Relaxed structures: NiIn with Cu on 6 of 12 Ni sites and Zn on 5 of 12 In sites

The cell and atoms relaxed within their starting symmetry. The learned potential PET-MAD chose the sites of any additives.

The crystal (Cu6In7Ni6Zn5), relaxed in r2SCAN:
24
Lattice="6.6485 -0.0703 0.081 -1.2933 6.5383 -0.078 -2.569 -3.3199 8.9601" pbc="T T T"
In 0.004 0.057 0.013
Cu 0.694 4.883 0.036
Ni 4.669 1.577 0.111
Zn 3.475 -0.126 1.508
Zn -0.51 3.116 1.456
Ni -0.95 0.837 2.237
Ni 1.667 4.025 2.195
Cu 1.084 -0.784 2.267
Cu 3.652 2.31 2.262
In 3.962 4.869 3.012
Zn 1.233 1.747 3.052
In 0.751 4.794 4.433
Cu 0.098 0.007 4.487
In 4.689 1.561 4.525
Ni 2.709 3.155 4.49
Zn -1.196 -1.763 5.92
Zn 1.519 1.507 5.892
Ni 1.027 -0.851 6.677
Cu -0.885 0.738 6.677
Ni 3.721 2.367 6.729
Cu 1.808 3.967 6.671
In -0.626 3.289 7.448
In 3.297 -0.042 7.54
In 0.111 -0.141 8.96
